Relaxed structures: Pa-3 PtAs2(110) on P63/mmc WSe2(0001)

2 cells of PtAs2(110) on 10 of WSe2(0001), with [001] along [1-100]; the film is strained by −2.7% and −4.7% in the plane and +3.0% along its normal. The learned potential PET-MAD placed the film on the substrate, for up to three pairs of terminations. DFT then relaxed up to 6 Å on each side of the interface, with the rest of the substrate held and the rest of the film rigid, and the same atoms of each slab alone.

The interface (88 As, 44 Pt, 80 Se and 40 W atoms), relaxed in r2SCAN+rVV10:
252
Lattice="0 5.7146 0 -16.4966 0 0 0 0 64" pbc="T T F"
Se -14.841 0.946 7.192
Se -11.541 0.946 7.192
Se -8.242 0.946 7.192
Se -4.942 0.946 7.192
Se -1.643 0.946 7.192
Se -16.49 3.803 7.192
Se -13.191 3.803 7.192
Se -9.892 3.803 7.192
Se -6.592 3.803 7.192
Se -3.293 3.803 7.192
W -16.493 1.898 8.856
W -13.194 1.898 8.856
W -9.894 1.898 8.856
W -6.595 1.898 8.856
W -3.296 1.898 8.856
W -14.843 4.755 8.856
W -11.544 4.755 8.856
W -8.245 4.755 8.856
W -4.945 4.755 8.856
W -1.646 4.755 8.856
Se -14.843 0.945 10.516
Se -11.544 0.945 10.516
Se -8.245 0.945 10.516
Se -4.945 0.945 10.516
Se -1.646 0.945 10.516
Se -16.493 3.803 10.516
Se -13.193 3.803 10.516
Se -9.894 3.803 10.516
Se -6.595 3.803 10.516
Se -3.296 3.803 10.516
Se -13.197 1.905 13.832
Se -9.898 1.905 13.832
Se -6.599 1.905 13.832
Se -3.299 1.905 13.832
Se 0 1.905 13.832
Se -14.847 4.762 13.832
Se -11.548 4.762 13.832
Se -8.248 4.762 13.832
Se -4.949 4.762 13.832
Se -1.65 4.762 13.832
W -14.847 0.952 15.498
W -11.548 0.952 15.498
W -8.248 0.952 15.498
W -4.949 0.952 15.498
W -1.65 0.952 15.498
W -13.197 3.81 15.498
W -9.898 3.81 15.498
W -6.599 3.81 15.498
W -3.299 3.81 15.498
W 0 3.81 15.498
Se -13.197 1.905 17.165
Se -9.898 1.905 17.165
Se -6.599 1.905 17.165
Se -3.299 1.905 17.165
Se 0 1.905 17.165
Se -14.847 4.762 17.165
Se -11.548 4.762 17.165
Se -8.248 4.762 17.165
Se -4.949 4.762 17.165
Se -1.65 4.762 17.165
Se -14.847 0.952 20.374
Se -11.548 0.952 20.374
Se -8.248 0.952 20.374
Se -4.949 0.952 20.374
Se -1.65 0.952 20.374
Se -13.197 3.81 20.374
Se -9.898 3.81 20.374
Se -6.599 3.81 20.374
Se -3.299 3.81 20.374
Se 0 3.81 20.374
W -13.197 1.905 22.04
W -9.898 1.905 22.04
W -6.599 1.905 22.04
W -3.299 1.905 22.04
W 0 1.905 22.04
W -14.847 4.762 22.04
W -11.548 4.762 22.04
W -8.248 4.762 22.04
W -4.949 4.762 22.04
W -1.65 4.762 22.04
Se -14.847 0.952 23.706
Se -11.548 0.952 23.706
Se -8.248 0.952 23.706
Se -4.949 0.952 23.706
Se -1.65 0.952 23.706
Se -13.197 3.81 23.706
Se -9.898 3.81 23.706
Se -6.599 3.81 23.706
Se -3.299 3.81 23.706
Se 0 3.81 23.706
Se -16.48 1.891 26.914
Se -13.18 1.911 26.95
Se -6.601 1.895 26.946
Se -3.301 1.881 26.915
Se -14.822 4.766 26.925
Se -8.241 4.769 26.949
Se -4.955 4.758 26.922
Se -1.646 4.752 26.898
Se -9.893 1.912 26.965
Se -11.541 4.775 26.954
W -8.237 0.95 28.629
W -4.941 0.941 28.602
W -1.642 0.937 28.578
W -14.836 0.951 28.599
W -11.55 0.957 28.629
W -16.488 3.807 28.561
W -13.192 3.814 28.616
W -9.891 3.833 28.616
W -6.584 3.8 28.603
W -3.297 3.79 28.562
Se -16.493 1.914 30.235
Se -1.652 4.727 30.213
Se -13.206 1.913 30.294
Se -9.897 1.933 30.268
Se -6.578 1.901 30.289
Se -3.281 1.897 30.257
Se -8.215 4.748 30.279
Se -4.918 4.744 30.256
Se -14.865 4.758 30.259
Se -11.551 4.763 30.298
As -9.461 0.481 32.942
As -1.207 0.575 32.964
As -13.774 4.998 33.777
As -5.553 4.984 33.781
As -11.718 0.63 34.028
As -3.486 0.619 34.029
Pt -8.886 2.646 34.091
Pt -0.639 2.699 34.109
Pt -12.751 2.832 34.09
Pt -4.521 2.82 34.098
As -14.919 2.114 34.915
As -6.677 2.095 34.922
As -8.738 4.941 34.909
As -0.487 4.992 34.906
Pt -6.61 5.636 36.04
Pt -14.849 5.655 36.037
As -11.752 3.482 36.142
As -3.51 3.492 36.142
As -9.796 2.16 36.242
As -1.556 2.173 36.243
Pt -10.749 5.666 36.218
Pt -2.51 5.676 36.22
As -14.885 3.417 37.019
As -6.638 3.403 37.025
As -12.848 0.589 37.29
As -4.609 0.589 37.292
As -15.914 0.579 38.284
As -7.668 0.572 38.288
Pt -12.846 2.802 38.293
Pt -8.676 2.808 38.319
Pt -4.599 2.801 38.295
Pt -0.427 2.814 38.317
As -9.673 5.033 38.343
As -1.425 5.039 38.339
As -12.824 5.024 39.308
As -4.576 5.024 39.308
As -10.764 2.165 39.473
As -2.515 2.165 39.473
As -13.894 2.169 40.486
As -5.646 2.169 40.486
As -15.896 3.438 40.478
As -7.648 3.438 40.478
Pt -14.892 5.661 40.48
Pt -10.768 5.661 40.484
Pt -6.644 5.661 40.48
Pt -2.52 5.661 40.484
As -10.776 3.442 41.495
As -2.528 3.442 41.495
As -8.709 0.588 41.656
As -0.461 0.588 41.656
As -11.835 0.57 42.673
As -3.586 0.57 42.673
Pt -12.832 2.803 42.664
Pt -8.707 2.806 42.669
Pt -4.584 2.803 42.664
Pt -0.459 2.806 42.669
As -13.829 5.036 42.659
As -5.581 5.036 42.659
As -8.7 5.024 43.677
As -0.452 5.024 43.677
As -14.888 2.165 43.842
As -6.639 2.165 43.842
As -11.772 3.438 44.847
As -3.524 3.438 44.847
Pt -10.768 5.661 44.849
Pt -2.52 5.661 44.849
As -9.77 2.169 44.855
As -1.522 2.169 44.855
Pt -14.892 5.661 44.854
Pt -6.644 5.661 44.854
As -14.9 3.442 45.864
As -6.652 3.442 45.864
As -12.833 0.588 46.025
As -4.585 0.588 46.025
As -15.959 0.57 47.042
As -7.71 0.57 47.042
Pt -12.831 2.806 47.038
Pt -8.708 2.803 47.033
Pt -4.583 2.806 47.038
Pt -0.46 2.803 47.033
As -9.705 5.036 47.028
As -1.457 5.036 47.028
As -12.824 5.024 48.046
As -4.576 5.024 48.046
As -10.764 2.165 48.211
As -2.515 2.165 48.211
As -13.894 2.169 49.225
As -5.646 2.169 49.225
As -15.896 3.438 49.216
As -7.648 3.438 49.216
Pt -14.892 5.661 49.218
Pt -10.768 5.661 49.223
Pt -6.644 5.661 49.218
Pt -2.52 5.661 49.223
As -10.776 3.442 50.234
As -2.528 3.442 50.234
As -8.709 0.588 50.394
As -0.461 0.588 50.394
As -11.874 0.577 51.377
As -3.626 0.577 51.377
Pt -12.866 2.801 51.38
Pt -8.689 2.808 51.41
Pt -4.617 2.801 51.38
Pt -0.441 2.808 51.41
As -13.876 5.037 51.426
As -5.628 5.037 51.426
As -8.68 5.029 52.419
As -0.432 5.029 52.419
As -14.89 2.175 52.683
As -6.642 2.175 52.683
As -11.754 3.46 53.468
As -3.506 3.46 53.468
Pt -10.788 5.67 53.483
Pt -2.54 5.67 53.483
As -9.793 2.146 53.558
As -1.544 2.146 53.558
Pt -14.912 5.657 53.705
Pt -6.664 5.657 53.705
As -14.855 3.453 54.798
As -6.607 3.453 54.798
As -12.776 0.63 54.899
As -4.528 0.63 54.899
Pt -8.777 2.732 55.636
Pt -0.529 2.732 55.636
Pt -12.624 2.961 55.65
Pt -4.375 2.961 55.65
As -9.825 4.952 55.676
As -1.577 4.952 55.676
As -16.004 0.561 55.961
As -7.755 0.561 55.961
As -12.03 5.021 56.86
As -3.782 5.021 56.86

The strained slab of Pa-3 PtAs2(110) alone (88 As and 44 Pt atoms), relaxed in r2SCAN+rVV10:
132
Lattice="0 5.7146 0 -16.4966 0 0 0 0 38.4" pbc="T T F"
As -9.45 0.477 7.218
As -1.201 0.477 7.218
As -13.756 4.944 8.142
As -5.507 4.944 8.142
As -11.688 0.589 8.369
As -3.44 0.589 8.369
Pt -8.887 2.624 8.44
Pt -0.639 2.624 8.44
Pt -12.743 2.785 8.478
Pt -4.495 2.785 8.478
As -8.741 4.946 9.213
As -0.493 4.946 9.213
As -14.921 2.077 9.267
As -6.672 2.077 9.267
Pt -14.849 5.616 10.377
Pt -6.6 5.616 10.377
As -11.735 3.463 10.507
As -3.487 3.463 10.507
As -9.783 2.141 10.594
As -1.535 2.141 10.594
Pt -10.737 5.646 10.564
Pt -2.489 5.646 10.563
As -14.878 3.385 11.37
As -6.63 3.385 11.37
As -12.844 0.561 11.637
As -4.596 0.561 11.637
As -15.903 0.548 12.633
As -7.654 0.548 12.633
Pt -12.837 2.774 12.646
Pt -4.588 2.774 12.646
Pt -8.663 2.785 12.669
Pt -0.415 2.785 12.669
As -9.661 5.011 12.691
As -1.413 5.011 12.691
As -12.812 4.996 13.658
As -4.564 4.996 13.658
As -10.752 2.137 13.823
As -2.503 2.137 13.823
As -13.883 2.141 14.836
As -5.634 2.141 14.836
As -15.884 3.41 14.828
As -7.636 3.41 14.828
Pt -14.88 5.633 14.83
Pt -10.756 5.633 14.835
Pt -6.632 5.633 14.83
Pt -2.508 5.633 14.835
As -10.764 3.414 15.845
As -2.516 3.414 15.845
As -8.697 0.56 16.006
As -0.449 0.56 16.006
As -11.823 0.542 17.023
As -3.574 0.542 17.023
Pt -12.821 2.775 17.015
Pt -8.695 2.778 17.019
Pt -4.572 2.775 17.015
Pt -0.447 2.778 17.019
As -13.817 5.008 17.009
As -5.569 5.008 17.009
As -8.688 4.996 18.027
As -0.44 4.996 18.027
As -14.876 2.137 18.192
As -6.627 2.137 18.192
As -9.758 2.141 19.206
As -1.51 2.141 19.206
As -11.76 3.41 19.197
As -3.512 3.41 19.197
Pt -14.88 5.633 19.204
Pt -10.756 5.633 19.199
Pt -6.632 5.633 19.204
Pt -2.508 5.633 19.199
As -14.888 3.414 20.215
As -6.64 3.414 20.215
As -12.821 0.56 20.375
As -4.573 0.56 20.375
As -15.947 0.542 21.392
As -7.699 0.542 21.392
Pt -12.819 2.778 21.388
Pt -8.696 2.775 21.384
Pt -4.571 2.778 21.388
Pt -0.448 2.775 21.384
As -9.693 5.008 21.378
As -1.445 5.008 21.378
As -12.812 4.996 22.396
As -4.564 4.996 22.396
As -10.752 2.137 22.561
As -2.503 2.137 22.561
As -13.883 2.141 23.575
As -5.634 2.141 23.575
As -15.884 3.41 23.566
As -7.636 3.41 23.566
Pt -14.88 5.633 23.568
Pt -10.756 5.633 23.573
Pt -6.632 5.633 23.568
Pt -2.508 5.633 23.573
As -10.764 3.414 24.584
As -2.516 3.414 24.584
As -8.697 0.56 24.744
As -0.449 0.56 24.744
As -11.862 0.549 25.727
As -3.614 0.549 25.727
Pt -12.854 2.773 25.73
Pt -4.606 2.773 25.73
Pt -8.677 2.78 25.76
Pt -0.429 2.78 25.76
As -13.864 5.01 25.777
As -5.616 5.01 25.777
As -8.668 5.001 26.769
As -0.42 5.001 26.769
As -14.878 2.148 27.033
As -6.63 2.148 27.033
As -11.742 3.432 27.818
As -3.494 3.432 27.818
Pt -10.776 5.642 27.833
Pt -2.528 5.642 27.833
As -9.781 2.118 27.908
As -1.532 2.118 27.908
Pt -14.9 5.63 28.055
Pt -6.652 5.63 28.055
As -14.843 3.425 29.148
As -6.595 3.425 29.148
As -12.764 0.602 29.249
As -4.516 0.602 29.249
Pt -8.765 2.704 29.986
Pt -0.517 2.704 29.986
Pt -12.612 2.933 30
Pt -4.363 2.933 30
As -9.813 4.924 30.026
As -1.565 4.924 30.026
As -15.992 0.533 30.311
As -7.743 0.533 30.311
As -12.018 4.993 31.21
As -3.77 4.993 31.21
